Relaxed surfaces of IrPt4Se4 (P21/c)

Miller indices refer to the conventional cell with roughly a = 6.6 Å, b = 4.6 Å, c = 11.1 Å, beta = 101.7°. A slab's termination, or an adsorbate's site, needn't be the most stable one. Unless it was free, the lattice is the bulk crystal's, which may come from another functional.

A (001) slab (2 Ir, 8 Pt and 8 Se atoms), relaxed in r2SCAN:
18
Lattice="4.6085 0 0 0 6.6339 0 0 0 23.6276" pbc="T T F"
Se 4.457 3.525 7.4
Pt 3.066 5.479 7.359
Se 1.666 0.807 7.524
Pt 3.097 2.134 9.031
Pt 1.483 4.388 9.071
Ir 0.009 6.626 9.123
Se 0.166 3.052 10.62
Se 2.935 5.712 10.616
Pt 1.553 1.083 10.964
Pt 3.857 4.445 12.663
Se 2.47 2.476 13.008
Se 0.631 6.449 13.011
Ir 2.313 5.535 14.505
Pt 3.787 1.139 14.556
Pt 0.793 3.394 14.596
Se 3.971 4.72 16.104
Se 2.153 2.003 16.227
Pt 0.762 0.049 16.269

A (10-2) slab (6 Ir, 24 Pt and 24 Se atoms), relaxed in r2SCAN:
54
Lattice="4.6085 0 0 0 15.5899 0 0 0 27.0641" pbc="T T F"
Se 3.871 2.6 7.19
Se 3.042 10.395 7.19
Pt 0.642 4.623 7.517
Pt 1.662 12.418 7.517
Se 2.39 6.333 7.678
Se 4.523 14.128 7.678
Pt 0.648 0.947 8.394
Pt 1.656 8.742 8.394
Ir 2.147 3.076 8.851
Ir 0.157 10.871 8.851
Pt 3.7 5.223 9.518
Pt 3.213 13.018 9.518
Se 0.19 7.528 9.903
Se 2.115 15.323 9.903
Pt 3.726 1.522 10.418
Pt 3.186 9.317 10.418
Se 0.536 3.539 10.616
Se 1.769 11.334 10.616
Se 2.932 5.729 11.852
Se 3.981 13.524 11.852
Pt 1.535 7.717 12.005
Pt 0.769 15.512 12.005
Se 2.448 1.68 12.473
Se 4.465 9.475 12.473
Pt 1.533 4.07 12.966
Pt 0.771 11.865 12.966
Ir 0 6.182 13.532
Ir 2.304 13.977 13.532
Pt 3.838 0.499 14.098
Pt 3.075 8.294 14.098
Se 0.144 2.888 14.591
Se 2.161 10.683 14.591
Pt 3.073 4.646 15.059
Pt 3.839 12.441 15.059
Se 1.677 6.634 15.212
Se 0.627 14.429 15.212
Se 2.84 1.029 16.448
Se 4.073 8.824 16.448
Pt 1.422 3.046 16.646
Pt 0.882 10.841 16.646
Se 4.419 4.835 17.161
Se 2.494 12.63 17.161
Pt 0.909 7.14 17.546
Pt 1.395 14.935 17.546
Ir 4.451 1.493 18.213
Ir 2.461 9.288 18.213
Pt 2.952 3.622 18.67
Pt 3.96 11.416 18.67
Se 2.218 6.031 19.386
Se 0.086 13.825 19.386
Pt 3.966 7.74 19.547
Pt 2.946 15.535 19.547
Se 1.567 1.968 19.874
Se 0.737 9.763 19.874

A (10-3) slab (6 Ir, 24 Pt and 24 Se atoms), relaxed in r2SCAN:
54
Lattice="4.6085 0 0 0 20.8261 0 0 0 26.5707" pbc="T T F"
Se 3.121 4.071 7.341
Pt 1.731 2.234 8.146
Pt 1.687 5.897 8.104
Se 4.446 7.421 8.578
Se 3.737 11.342 8.931
Se 0.266 0.532 9.045
Ir 0.201 4.077 9.129
Pt 0.548 13.219 9.651
Pt 0.52 9.523 9.841
Se 2.315 14.841 10.113
Pt 3.289 2.107 10.157
Pt 3.227 5.927 10.188
Se 2.976 18.898 10.465
Ir 2.065 11.459 10.708
Se 1.842 4.014 10.882
Pt 1.628 0.043 11.14
Se 2.022 8.033 11.083
Pt 1.576 17.067 11.282
Pt 3.603 13.417 11.73
Pt 3.631 9.661 11.964
Se 0.021 1.666 12.12
Ir 0.044 19.011 12.196
Se 0.44 11.569 12.504
Se 0.087 15.588 12.539
Se 4.02 5.859 12.562
Pt 0.866 4.017 13.238
Pt 0.781 7.786 13.15
Pt 3.171 0.155 13.333
Pt 3.085 17.212 13.421
Se 2.391 9.41 14.032
Se 1.716 19.139 14.008
Se 2.744 13.429 14.066
Ir 2.348 5.987 14.375
Se 2.325 2.506 14.45
Pt 1.327 15.337 14.607
Pt 1.299 11.581 14.841
Pt 3.881 7.931 15.288
Pt 3.933 4.129 15.431
Se 4.327 16.964 15.488
Se 4.146 0.158 15.689
Ir 4.369 13.539 15.862
Se 0.671 6.1 16.105
Pt 0.985 2.065 16.414
Pt 0.923 19.071 16.383
Se 0.011 10.157 16.458
Pt 2.825 15.475 16.73
Pt 2.852 11.779 16.92
Ir 2.505 0.095 17.442
Se 2.57 3.64 17.526
Se 1.432 13.656 17.64
Se 2.142 17.577 17.993
Pt 4.035 1.938 18.425
Pt 3.991 19.1 18.467
Se 0.817 0.1 19.23

A (30-4) slab (12 Ir, 48 Pt and 48 Se atoms), relaxed in r2SCAN:
108
Lattice="4.6085 0 0 0 38.5148 0 0 0 29.3954" pbc="T T F"
Se 4.291 2.257 7.306
Pt 1.655 0.891 7.602
Se 3.057 37.38 7.823
Se 4.346 14.006 8.791
Pt 1.698 12.629 9.096
Se 3.087 10.601 9.334
Se 2.438 33.704 9.289
Ir 0.15 38.235 9.34
Pt 3.153 1.966 9.407
Pt 1.635 36.144 9.373
Pt 0.616 32.093 9.545
Se 3.801 30.084 9.637
Se 2.427 6.888 10.814
Ir 0.183 11.474 10.832
Se 1.692 0.724 10.903
Pt 1.65 9.36 10.871
Pt 3.195 13.732 10.887
Se 4.572 26.346 10.86
Pt 0.662 5.243 11.083
Se 3.163 22.672 11.137
Pt 1.756 24.693 11.06
Pt 0.626 28.795 11.167
Ir 2.146 30.943 11.204
Se 0.14 35.426 11.163
Pt 3.111 37.248 11.236
Se 3.854 3.264 11.348
Pt 3.694 33.138 11.379
Se 1.725 12.501 12.389
Se 2.414 18.787 12.391
Se 0.137 8.652 12.642
Pt 0.685 17.095 12.585
Pt 1.755 21.314 12.624
Pt 3.128 10.491 12.717
Ir 0.234 23.491 12.729
Se 3.898 15.082 12.805
Se 0.557 31.807 12.841
Pt 0.646 1.921 12.909
Ir 2.148 4.137 12.859
Pt 3.708 6.321 12.891
Pt 3.294 25.68 12.907
Se 2.162 27.986 12.877
Pt 3.762 29.826 13.062
Pt 1.437 36.113 13.186
Se 4.375 37.944 13.174
Se 2.844 34.163 13.506
Ir 2.185 15.934 14.341
Se 0.237 20.47 14.334
Se 1.841 24.299 14.333
Se 0.519 5.005 14.413
Pt 0.668 13.72 14.362
Pt 3.727 18.12 14.417
Pt 3.24 22.316 14.521
Se 4.383 11.201 14.645
Pt 3.726 3.042 14.744
Pt 1.421 9.362 14.651
Se 2.079 1.202 14.751
Pt 0.936 28.602 14.875
Se 2.824 7.398 14.982
Pt 1.422 32.798 14.979
Pt 2.972 37.198 15.034
Se 4.145 26.619 15.063
Se 2.541 30.448 15.062
Ir 4.489 34.984 15.055
Se 0.54 16.755 15.89
Se 2.071 12.974 16.221
Pt 3.741 14.805 16.209
Pt 1.458 21.092 16.333
Pt 1.404 6.082 16.504
Ir 4.452 8.266 16.537
Pt 2.951 10.483 16.487
Se 4.466 22.932 16.518
Pt 0.99 25.238 16.488
Se 2.861 19.111 16.554
Se 1.593 35.836 16.591
Pt 0.824 1.912 16.678
Ir 2.538 27.427 16.667
Se 2.441 3.751 16.753
Pt 4.06 29.604 16.772
Pt 2.989 33.823 16.81
Se 0.11 32.13 17.005
Se 4.029 38.417 17.007
Se 1.549 9.14 18.048
Pt 1.39 17.78 18.016
Pt 0.807 13.67 18.159
Se 2.444 15.492 18.233
Ir 4.45 19.975 18.191
Pt 2.93 22.123 18.228
Pt 2.967 7.16 18.313
Pt 4.06 26.225 18.336
Se 0.859 28.246 18.258
Pt 3.955 3.043 18.524
Se 3.996 11.679 18.493
Se 2.268 24.572 18.535
Pt 0.891 37.186 18.509
Ir 2.488 0.929 18.563
Se 0.123 5.516 18.582
Se 1.496 20.834 19.758
Pt 2.92 18.825 19.85
Pt 0.848 10.438 19.989
Pt 3.939 14.774 20.023
Se 0.782 1.802 20.061
Ir 2.454 12.683 20.056
Se 0.134 17.214 20.107
Pt 4.002 38.289 20.3
Se 2.042 36.912 20.605
Se 0.752 13.538 21.573
Pt 3.959 11.512 21.794
Se 1.987 10.146 22.089
